Relaxed structures from a DFT study of Ge on B's site at the intrinsic stacking fault on (111) in BN (F-43m)

They can include metastable forms and reference structures, such as a clean host or a free molecule. Learned potentials proposed many of the starting structures, and made any amorphous part.

A guest at one site (B131GeN132, charge +1), relaxed in r2SCAN:
264
Lattice="7.6573 -4.4209 0 0 8.8419 0 0 0 22.9619" pbc="T T T"
N 3.83 -2.211 1.542
N 6.382 -2.211 1.542
N 0.001 0 1.542
N 2.553 0 1.542
N 5.106 0 1.542
N 1.277 2.21 1.542
N 3.829 2.21 1.542
N 6.382 2.21 1.542
N 0.001 4.42 1.542
N 2.553 4.421 1.542
N 5.106 4.42 1.542
N 1.277 6.631 1.542
B 5.106 -2.948 2.059
B 1.277 -0.737 2.059
B 3.83 -0.737 2.059
B 6.382 -0.737 2.059
B 0.001 1.473 2.059
B 2.553 1.473 2.059
B 5.106 1.473 2.059
B 1.277 3.684 2.059
B 3.829 3.684 2.059
B 6.382 3.684 2.059
B 0.001 5.894 2.059
B 2.553 5.894 2.059
N 5.106 -2.948 3.622
N 1.277 -0.737 3.622
N 3.829 -0.737 3.622
N 6.382 -0.737 3.622
N 0.001 1.473 3.622
N 2.553 1.473 3.623
N 5.105 1.473 3.622
N 1.277 3.684 3.622
N 3.829 3.684 3.622
N 6.382 3.684 3.622
N 0.001 5.894 3.622
N 2.553 5.894 3.622
B 6.382 -3.685 4.137
B 2.553 -1.474 4.137
B 5.106 -1.474 4.137
B 1.277 0.736 4.138
B 3.829 0.736 4.138
B 6.382 0.736 4.137
B 0.001 2.947 4.137
B 2.553 2.947 4.138
B 5.105 2.947 4.137
B 1.277 5.157 4.137
B 3.829 5.157 4.137
B 0.001 7.368 4.137
N 6.382 -3.684 5.703
N 2.553 -1.474 5.705
N 5.105 -1.474 5.703
N 1.277 0.736 5.705
N 3.829 0.736 5.705
N 6.382 0.737 5.703
N 0.001 2.947 5.705
N 2.553 2.947 5.705
N 5.105 2.947 5.705
N 1.277 5.157 5.703
N 3.83 5.157 5.703
N 0.001 7.368 5.703
B 6.381 -2.21 6.216
B 0 -0.001 6.216
B 2.553 0 6.218
B 5.106 -0.001 6.216
B 1.277 2.21 6.218
B 3.829 2.21 6.218
B 6.383 2.211 6.216
B 0 4.421 6.216
B 2.553 4.421 6.216
B 5.107 4.421 6.216
B 1.277 6.63 6.216
B 3.829 6.63 6.216
N 6.38 -2.21 7.784
N 2.553 0 7.791
N 5.107 -0.001 7.786
N 7.656 0.001 7.784
N 1.277 2.21 7.791
N 3.829 2.21 7.791
N 6.384 2.211 7.784
N 2.553 4.422 7.786
N 5.107 4.421 7.784
N 1.277 6.629 7.784
N 3.829 6.629 7.784
N -0.001 8.841 7.786
B 5.106 -2.948 8.297
B 7.652 -2.947 8.293
B 3.832 -0.743 8.293
B 6.382 -0.737 8.299
B 2.553 1.473 8.3
B 5.112 1.474 8.293
B 1.273 3.689 8.293
B 3.834 3.689 8.293
B 6.381 3.683 8.299
B 0.001 5.894 8.297
B 2.553 5.895 8.299
B 1.275 8.099 8.293
N 5.106 -2.948 9.87
N 7.646 -2.948 9.861
N 3.836 -0.748 9.861
N 6.385 -0.739 9.875
N 2.553 1.473 9.9
N 5.118 1.473 9.861
N 1.271 3.694 9.861
N 3.835 3.694 9.861
N 6.379 3.682 9.875
N 0.001 5.894 9.87
N 2.553 5.898 9.875
N 1.271 8.094 9.861
B 2.553 -1.474 10.39
B 5.115 -1.483 10.392
B 1.234 0.712 10.352
B 3.872 0.712 10.352
B 6.394 0.733 10.392
B 0.001 2.947 10.39
B 5.106 2.947 10.39
B 7.649 2.938 10.392
B 2.553 2.996 10.352
B 1.274 5.17 10.392
B 3.833 5.17 10.392
B 6.369 5.154 10.392
N 1.116 0.644 11.921
N 3.99 0.644 11.921
N 2.553 3.132 11.921
N 2.553 -1.466 11.98
N 5.127 -1.498 11.983
N 6.413 0.73 11.983
N 0.008 2.943 11.98
N 5.099 2.943 11.98
N 7.637 2.923 11.983
N 1.267 5.188 11.983
N 3.839 5.188 11.983
N 6.351 5.151 11.983
B 7.593 -2.959 12.512
B 5.106 -2.948 12.517
B 3.871 -0.788 12.512
B 6.391 -0.743 12.516
Ge 2.553 1.473 12.511
B 5.17 1.462 12.512
B 1.254 3.745 12.512
B 3.852 3.745 12.512
B 6.373 3.678 12.516
B 0.001 5.894 12.517
B 2.553 5.905 12.516
B 1.235 8.054 12.512
N 7.655 -2.952 14.093
N 5.106 -2.948 14.095
N 3.834 -0.738 14.093
N 6.386 -0.74 14.091
N 5.109 1.469 14.093
N 1.279 3.688 14.093
N 3.827 3.688 14.093
N 6.378 3.681 14.091
N 0.001 5.894 14.095
N 2.553 5.899 14.091
N 1.272 8.104 14.093
N 2.553 1.473 14.276
B 5.113 -1.478 14.628
B 7.656 -1.473 14.625
B 6.389 0.732 14.628
B 5.108 2.948 14.625
B 7.651 2.943 14.628
B 1.277 5.166 14.628
B 3.83 5.166 14.628
B 6.374 5.153 14.628
B 2.553 7.366 14.625
B 1.246 0.719 14.678
B 3.86 0.719 14.678
B 2.553 2.983 14.678
N 2.553 -1.472 16.179
N 5.109 -1.475 16.182
N 1.262 0.728 16.208
N 3.844 0.728 16.208
N 6.385 0.734 16.182
N 0.002 2.946 16.179
N 5.104 2.946 16.179
N 7.655 2.946 16.182
N 2.553 2.964 16.208
N 1.278 5.161 16.182
N 3.829 5.161 16.182
N 6.379 5.155 16.182
B 3.831 -2.21 16.709
B 6.382 -2.213 16.709
B 2.553 -0.007 16.722
B 5.116 -0.006 16.722
B 1.271 2.213 16.722
B 3.835 2.213 16.722
B 6.382 2.208 16.709
B 0.003 4.421 16.709
B 2.553 4.432 16.722
B 5.104 4.421 16.709
B 7.648 4.415 16.722
B 1.275 6.632 16.709
N 3.83 -2.21 18.263
N 6.383 -2.212 18.263
N 2.553 -0.002 18.268
N 5.111 -0.003 18.27
N 1.276 2.211 18.268
N 3.831 2.211 18.268
N 6.381 2.209 18.263
N 0.002 4.42 18.263
N 2.553 4.426 18.27
N 5.105 4.42 18.263
N 7.653 4.418 18.27
N 1.277 6.632 18.263
B 5.106 -2.948 18.788
B 7.656 -2.949 18.792
B 3.831 -0.739 18.792
B 6.385 -0.739 18.791
B 2.553 1.473 18.792
B 5.108 1.472 18.792
B 1.277 3.686 18.792
B 3.83 3.686 18.792
B 6.379 3.682 18.791
B 0.001 5.894 18.788
B 2.553 5.897 18.791
B 1.275 8.103 18.792
N 5.106 -2.948 20.343
N 1.277 -0.738 20.345
N 3.83 -0.738 20.345
N 6.384 -0.738 20.345
N 0 1.473 20.345
N 2.553 1.473 20.344
N 5.106 1.473 20.345
N 1.277 3.684 20.345
N 3.83 3.684 20.345
N 6.38 3.683 20.345
N 0.001 5.894 20.343
N 2.553 5.896 20.345
B 6.381 -3.685 20.866
B 2.553 -1.474 20.867
B 5.106 -1.474 20.866
B 1.277 0.736 20.867
B 3.83 0.736 20.867
B 6.383 0.736 20.866
B 0.001 2.947 20.867
B 2.553 2.947 20.867
B 5.106 2.947 20.867
B 1.277 5.158 20.866
B 3.83 5.158 20.866
B 0 7.367 20.866
N 6.382 -3.685 22.423
N 2.553 -1.474 22.424
N 5.106 -1.474 22.423
N 1.277 0.736 22.424
N 3.83 0.736 22.424
N 6.382 0.736 22.423
N 0.001 2.947 22.424
N 2.553 2.947 22.424
N 5.105 2.947 22.424
N 1.277 5.158 22.423
N 3.83 5.158 22.423
N 0.001 7.368 22.423
B 3.83 -2.211 22.944
B 6.382 -2.211 22.944
B 0.001 -0.001 22.943
B 2.553 0 22.944
B 5.106 -0.001 22.943
B 1.277 2.21 22.944
B 3.829 2.21 22.944
B 6.382 2.21 22.944
B 0.001 4.421 22.944
B 2.553 4.421 22.943
B 5.106 4.421 22.944
B 1.277 6.631 22.944

A guest at one site (B131GeN132, charge +1), relaxed in r2SCAN:
264
Lattice="7.6573 -4.4209 0 0 8.8419 0 0 0 22.9619" pbc="T T T"
N 3.829 -2.21 1.538
N 6.382 -2.21 1.539
N 0.001 0 1.538
N 2.553 0 1.538
N 5.105 0 1.538
N 1.277 2.21 1.538
N 3.829 2.21 1.539
N 6.382 2.21 1.538
N 0.001 4.421 1.538
N 2.553 4.421 1.538
N 5.106 4.421 1.538
N 1.277 6.631 1.539
B 5.105 -2.947 2.053
B 1.277 -0.737 2.053
B 3.829 -0.737 2.053
B 6.382 -0.737 2.053
B 0.001 1.474 2.053
B 2.553 1.474 2.053
B 5.106 1.474 2.053
B 1.277 3.684 2.053
B 3.829 3.684 2.053
B 6.382 3.684 2.053
B 0.001 5.894 2.053
B 2.553 5.894 2.053
N 5.105 -2.947 3.62
N 1.277 -0.737 3.62
N 3.828 -0.736 3.618
N 6.381 -0.737 3.62
N 0.001 1.474 3.62
N 2.553 1.474 3.62
N 5.106 1.474 3.62
N 1.277 3.683 3.618
N 3.83 3.684 3.62
N 6.383 3.685 3.618
N 0.001 5.894 3.62
N 2.553 5.894 3.62
B 6.381 -3.684 4.132
B 2.553 -1.474 4.132
B 5.103 -1.472 4.131
B 1.277 0.737 4.132
B 3.829 0.737 4.132
B 6.382 0.737 4.134
B 0 2.947 4.132
B 2.553 2.947 4.132
B 5.108 2.949 4.131
B 1.277 5.155 4.131
B 3.829 5.158 4.134
B 0.001 7.368 4.132
N 6.381 -3.683 5.702
N 5.1 -1.471 5.699
N 1.277 0.737 5.704
N 3.83 0.738 5.702
N 6.382 0.737 5.705
N -0.001 2.947 5.702
N 2.554 2.947 5.702
N 5.11 2.95 5.699
N 1.277 5.152 5.699
N 3.829 5.158 5.705
N 0.001 7.367 5.702
N 2.552 7.367 5.702
B 3.827 -2.21 6.215
B 6.372 -2.205 6.205
B 2.554 -0.001 6.21
B 5.104 0.002 6.215
B 1.277 2.212 6.21
B 3.839 2.216 6.205
B 6.384 2.211 6.215
B 0 4.419 6.215
B 2.554 4.419 6.215
B 5.107 4.423 6.215
B 1.277 6.62 6.205
B -0.001 8.841 6.21
N 6.363 -2.2 7.767
N 2.555 -0.001 7.791
N 5.103 0.004 7.791
N 7.656 -0.004 7.791
N 1.277 2.212 7.791
N 3.848 2.221 7.767
N 6.387 2.211 7.791
N 2.555 4.417 7.791
N 5.108 4.425 7.791
N 7.656 4.42 7.791
N 1.277 6.61 7.767
N 3.824 6.632 7.791
B 7.621 -2.926 8.26
B 3.831 -0.738 8.307
B 6.373 -0.729 8.303
B 2.589 1.495 8.26
B 5.117 1.477 8.303
B 7.655 1.462 8.303
B 1.277 3.687 8.307
B 3.838 3.692 8.303
B 6.38 3.683 8.307
B 2.556 5.883 8.303
B 5.094 5.898 8.303
B 1.277 8.063 8.26
N 7.503 -2.858 9.819
N 2.708 1.563 9.819
N 1.277 7.926 9.819
N 3.825 -0.734 9.883
N 6.361 -0.716 9.882
N 7.65 1.445 9.882
N 5.134 1.481 9.882
N 1.277 3.679 9.883
N 3.85 3.705 9.882
N 6.386 3.687 9.883
N 2.561 5.866 9.882
N 5.077 5.902 9.882
B 5.097 -1.469 10.414
B 7.617 -1.424 10.408
Ge 1.277 0.737 10.418
B 3.893 0.748 10.408
B 6.382 0.737 10.411
B 7.635 2.887 10.408
B 2.594 2.997 10.408
B 5.114 2.952 10.414
B 1.277 5.148 10.414
B 3.829 5.158 10.411
B 6.318 5.168 10.408
B 2.576 7.308 10.408
N 6.38 -3.68 11.991
N 5.102 -1.472 11.99
N 7.654 -1.474 11.991
N 3.831 0.741 11.991
N 6.382 0.737 11.99
N 2.557 2.947 11.991
N 5.109 2.949 11.99
N 1.277 5.154 11.99
N 3.829 5.158 11.99
N 0.003 7.365 11.991
N 2.551 7.365 11.991
N 1.277 0.737 12.175
B 5.098 -2.944 12.53
B 3.831 -0.738 12.528
B 6.375 -0.732 12.53
B 5.113 1.477 12.53
B 1.277 3.686 12.528
B 3.836 3.689 12.53
B 6.38 3.683 12.528
B 0 5.887 12.53
B 2.554 5.887 12.53
B 7.627 -2.93 12.582
B 2.584 1.491 12.582
B 1.277 8.07 12.582
N 5.103 -2.946 14.096
N 7.644 -2.939 14.123
N 3.827 -0.736 14.096
N 6.379 -0.735 14.096
N 2.567 1.481 14.123
N 5.108 1.475 14.096
N 1.277 3.682 14.096
N 3.832 3.686 14.096
N 6.384 3.685 14.096
N 0 5.892 14.096
N 2.554 5.892 14.096
N 1.277 8.089 14.123
B 5.104 -1.473 14.627
B 7.654 -1.467 14.637
B 1.277 0.737 14.645
B 3.837 0.737 14.637
B 6.382 0.737 14.627
B 5.107 2.948 14.627
B 7.654 2.94 14.637
B 2.557 2.954 14.637
B 1.277 5.156 14.627
B 3.829 5.158 14.627
B 6.374 5.158 14.637
B 2.557 7.361 14.637
N 2.556 -1.476 16.184
N 5.106 -1.474 16.179
N 1.277 0.737 16.186
N 3.833 0.735 16.184
N 6.382 0.737 16.18
N 5.105 2.947 16.179
N 7.655 2.945 16.184
N 0 2.951 16.184
N 2.554 2.951 16.184
N 1.277 5.158 16.179
N 3.829 5.158 16.18
N 6.378 5.156 16.184
B 3.831 -2.212 16.707
B 6.381 -2.21 16.707
B 2.556 -0.002 16.709
B 5.107 -0.001 16.707
B 1.277 2.213 16.709
B 3.83 2.211 16.707
B 6.38 2.209 16.707
B 0 4.423 16.707
B 2.553 4.423 16.707
B 5.104 4.42 16.707
B 7.655 4.419 16.709
B 1.277 6.63 16.707
N 3.83 -2.211 18.261
N 6.382 -2.21 18.261
N 0 0 18.261
N 2.554 0 18.261
N 5.106 -0.001 18.261
N 1.277 2.211 18.261
N 3.829 2.211 18.261
N 6.381 2.21 18.261
N 0.001 4.422 18.261
N 2.553 4.422 18.261
N 5.105 4.42 18.261
N 1.277 6.631 18.261
B 5.105 -2.948 18.783
B 1.277 -0.737 18.783
B 3.83 -0.737 18.783
B 6.382 -0.737 18.783
B 0 1.474 18.783
B 2.553 1.474 18.783
B 5.106 1.473 18.783
B 1.277 3.685 18.783
B 3.829 3.684 18.783
B 6.381 3.684 18.783
B 0 5.895 18.783
B 2.553 5.895 18.783
N 5.106 -2.947 20.34
N 1.277 -0.737 20.34
N 3.829 -0.737 20.34
N 6.382 -0.737 20.34
N 0.001 1.474 20.34
N 2.553 1.474 20.34
N 5.105 1.473 20.34
N 1.277 3.684 20.34
N 3.829 3.684 20.34
N 6.381 3.684 20.34
N 0.001 5.895 20.34
N 2.553 5.895 20.34
B 6.382 -3.684 20.86
B 2.553 -1.474 20.86
B 5.106 -1.474 20.86
B 1.277 0.737 20.86
B 3.829 0.737 20.86
B 6.382 0.737 20.86
B 0.001 2.947 20.86
B 2.553 2.947 20.86
B 5.105 2.947 20.86
B 1.277 5.158 20.86
B 3.829 5.158 20.86
B 0.001 7.368 20.86
N 6.382 -3.684 22.42
N 2.553 -1.474 22.42
N 5.106 -1.474 22.42
N 1.277 0.737 22.419
N 3.829 0.737 22.42
N 6.382 0.737 22.42
N 0.001 2.947 22.42
N 2.553 2.947 22.42
N 5.105 2.947 22.42
N 1.277 5.158 22.42
N 3.829 5.158 22.42
N 0.001 7.368 22.42
B 3.829 -2.211 22.937
B 6.382 -2.21 22.937
B 0.001 0 22.937
B 2.553 0 22.937
B 5.106 0 22.937
B 1.277 2.21 22.937
B 3.829 2.21 22.937
B 6.382 2.21 22.937
B 0.001 4.421 22.937
B 2.553 4.421 22.937
B 5.105 4.421 22.937
B 1.277 6.631 22.937

A guest at one site (B131GeN132, charge +1), relaxed in r2SCAN:
264
Lattice="7.6573 -4.4209 0 0 8.8419 0 0 0 22.9619" pbc="T T T"
N 3.829 -2.211 1.545
N 6.382 -2.211 1.546
N 0 -0.001 1.545
N 2.553 -0.001 1.545
N 5.106 -0.001 1.545
N 1.277 2.21 1.545
N 3.829 2.21 1.546
N 6.381 2.21 1.545
N 0.001 4.421 1.545
N 2.553 4.421 1.545
N 5.105 4.42 1.545
N 1.277 6.631 1.546
B 5.105 -2.948 2.066
B 1.277 -0.737 2.066
B 3.829 -0.738 2.065
B 6.382 -0.738 2.066
B 0.001 1.473 2.066
B 2.553 1.473 2.066
B 5.105 1.473 2.066
B 1.277 3.684 2.065
B 3.829 3.683 2.066
B 6.381 3.683 2.065
B 0 5.894 2.066
B 2.553 5.894 2.066
N 5.105 -2.948 3.625
N 1.277 -0.737 3.626
N 3.829 -0.738 3.625
N 6.382 -0.738 3.625
N 0.001 1.473 3.626
N 2.553 1.473 3.626
N 5.105 1.473 3.625
N 1.277 3.683 3.625
N 3.829 3.683 3.625
N 6.382 3.683 3.625
N 0.001 5.894 3.625
N 2.553 5.894 3.625
B 6.382 -3.685 4.143
B 2.553 -1.474 4.143
B 5.106 -1.474 4.143
B 1.277 0.736 4.143
B 3.829 0.736 4.143
B 6.382 0.736 4.143
B 0.001 2.947 4.143
B 2.553 2.947 4.143
B 5.105 2.947 4.143
B 1.277 5.157 4.143
B 3.829 5.157 4.143
B 0.001 7.368 4.143
N 6.382 -3.685 5.706
N 2.553 -1.474 5.706
N 5.106 -1.474 5.706
N 1.277 0.736 5.707
N 3.829 0.736 5.706
N 6.382 0.736 5.706
N 0.001 2.946 5.706
N 2.553 2.946 5.706
N 5.105 2.946 5.706
N 1.277 5.157 5.706
N 3.829 5.157 5.706
N 0.001 7.368 5.706
B 3.829 -2.211 6.221
B 6.382 -2.211 6.221
B 0.001 -0.001 6.221
B 2.553 -0.001 6.221
B 5.105 -0.001 6.221
B 1.277 2.21 6.221
B 3.829 2.21 6.221
B 6.382 2.21 6.221
B 0 4.42 6.221
B 2.553 4.42 6.221
B 5.105 4.42 6.221
B 1.277 6.631 6.221
N 3.829 -2.211 7.787
N 6.382 -2.211 7.789
N 0.001 -0.001 7.789
N 2.553 -0.001 7.789
N 5.105 0 7.787
N 1.277 2.21 7.789
N 3.829 2.21 7.789
N 6.382 2.21 7.787
N 0 4.42 7.787
N 2.553 4.42 7.787
N 5.105 4.42 7.787
N 1.277 6.631 7.789
B 5.105 -2.948 8.299
B 1.277 -0.737 8.301
B 3.83 -0.738 8.299
B 6.381 -0.737 8.299
B 0.001 1.473 8.301
B 2.553 1.473 8.301
B 5.106 1.473 8.299
B 1.277 3.684 8.299
B 3.83 3.684 8.299
B 6.381 3.683 8.299
B 0.001 5.893 8.299
B 2.553 5.893 8.299
N 5.104 -2.947 9.868
N 1.277 -0.737 9.874
N 3.831 -0.739 9.867
N 6.38 -0.737 9.868
N 0.001 1.473 9.874
N 2.553 1.473 9.874
N 5.107 1.473 9.868
N 1.277 3.686 9.867
N 3.83 3.684 9.868
N 6.38 3.682 9.867
N 0 5.892 9.868
N 2.553 5.892 9.868
B 5.106 -1.475 10.387
B 1.277 0.736 10.386
B 3.836 0.734 10.381
B 6.382 0.736 10.385
B 5.105 2.946 10.387
B 7.653 2.942 10.381
B -0.001 2.953 10.381
B 2.554 2.953 10.381
B 1.277 5.158 10.387
B 3.829 5.157 10.385
B 6.375 5.155 10.381
B 2.558 7.363 10.381
N 5.103 -1.473 11.975
N 7.652 -1.463 11.961
N 1.277 0.736 12
N 3.842 0.735 11.961
N 6.382 0.736 11.971
N 5.108 2.948 11.975
N 7.651 2.936 11.961
N 2.559 2.958 11.961
N 1.277 5.154 11.975
N 3.829 5.157 11.971
N 6.369 5.156 11.961
N 2.56 7.357 11.961
B 7.614 -2.923 12.454
B 3.83 -0.738 12.493
B 6.373 -0.728 12.496
B 2.597 1.498 12.454
B 5.118 1.476 12.496
B 7.654 1.461 12.496
B 1.277 3.685 12.493
B 3.838 3.693 12.496
B 6.381 3.683 12.493
B 2.557 5.882 12.496
B 5.093 5.897 12.496
B 1.277 8.054 12.454
N 7.496 -2.855 14.022
N 2.714 1.566 14.022
N 1.277 7.918 14.022
N 3.824 -0.735 14.081
N 6.362 -0.714 14.086
N 7.647 1.444 14.086
N 5.136 1.479 14.086
N 1.277 3.678 14.081
N 3.849 3.707 14.086
N 6.387 3.686 14.081
N 2.563 5.865 14.086
N 5.075 5.899 14.086
B 5.098 -1.47 14.614
B 7.619 -1.421 14.61
Ge 1.277 0.736 14.601
B 3.894 0.743 14.61
B 6.382 0.736 14.615
B 7.631 2.887 14.611
B 2.591 2.999 14.611
B 5.112 2.951 14.614
B 1.277 5.149 14.614
B 3.829 5.157 14.615
B 6.317 5.164 14.611
B 2.58 7.308 14.61
N 6.379 -3.684 16.179
N 5.104 -1.474 16.177
N 7.655 -1.473 16.179
N 3.832 0.737 16.179
N 6.382 0.736 16.181
N 2.555 2.948 16.179
N 5.107 2.947 16.177
N 1.277 5.156 16.177
N 3.829 5.157 16.181
N 0 7.364 16.179
N 2.553 7.364 16.179
N 1.277 0.736 16.362
B 6.377 -2.208 16.71
B 5.111 -0.003 16.711
B 3.834 2.213 16.71
B 6.377 2.206 16.711
B -0.001 4.426 16.711
B 2.554 4.427 16.711
B 5.099 4.418 16.711
B 1.277 6.625 16.71
B 3.834 6.627 16.711
B 2.583 -0.018 16.761
B 1.277 2.244 16.761
B 7.628 4.403 16.761
N 3.831 -2.212 18.266
N 6.381 -2.211 18.265
N 2.568 -0.009 18.291
N 5.107 -0.002 18.266
N 1.277 2.227 18.291
N 3.829 2.21 18.265
N 6.379 2.209 18.266
N 0.001 4.423 18.266
N 2.553 4.423 18.266
N 5.103 4.419 18.266
N 7.643 4.412 18.291
N 1.277 6.631 18.265
B 7.652 -2.944 18.805
B 3.839 -0.743 18.806
B 6.383 -0.736 18.793
B 2.559 1.476 18.805
B 5.106 1.471 18.793
B 7.656 1.473 18.793
B 1.277 3.694 18.806
B 3.828 3.685 18.793
B 6.372 3.678 18.806
B 2.555 5.894 18.793
B 5.105 5.892 18.793
B 1.277 8.097 18.805
N 6.383 -0.738 20.347
N 5.105 1.472 20.347
N 3.828 3.683 20.347
N 0 5.895 20.347
N 2.553 5.895 20.347
N 5.106 5.893 20.347
N 7.656 -2.947 20.352
N 3.834 -0.74 20.354
N 2.554 1.474 20.352
N 1.277 3.689 20.354
N 6.377 3.681 20.354
N 1.277 8.103 20.352
B 2.555 -1.476 20.876
B 5.108 -1.476 20.875
B 1.277 0.736 20.875
B 3.831 0.735 20.876
B 6.382 0.736 20.872
B 0 2.949 20.876
B 2.553 2.949 20.876
B 5.103 2.945 20.875
B 7.656 2.945 20.876
B 1.277 5.16 20.875
B 3.829 5.157 20.872
B 6.379 5.156 20.876
N 2.553 -1.475 22.429
N 5.107 -1.475 22.429
N 1.277 0.736 22.428
N 3.83 0.736 22.429
N 6.382 0.736 22.427
N 0 2.947 22.429
N 2.553 2.947 22.429
N 5.104 2.946 22.429
N 1.277 5.159 22.429
N 3.829 5.157 22.427
N 6.381 5.157 22.429
N 0 7.367 22.429
B 3.83 -2.212 22.951
B 6.382 -2.211 22.951
B 0 -0.001 22.951
B 2.553 -0.001 22.951
B 5.106 -0.001 22.951
B 1.277 2.21 22.951
B 3.829 2.21 22.951
B 6.381 2.209 22.951
B 0.001 4.421 22.951
B 2.553 4.421 22.951
B 5.105 4.42 22.951
B 1.277 6.631 22.951
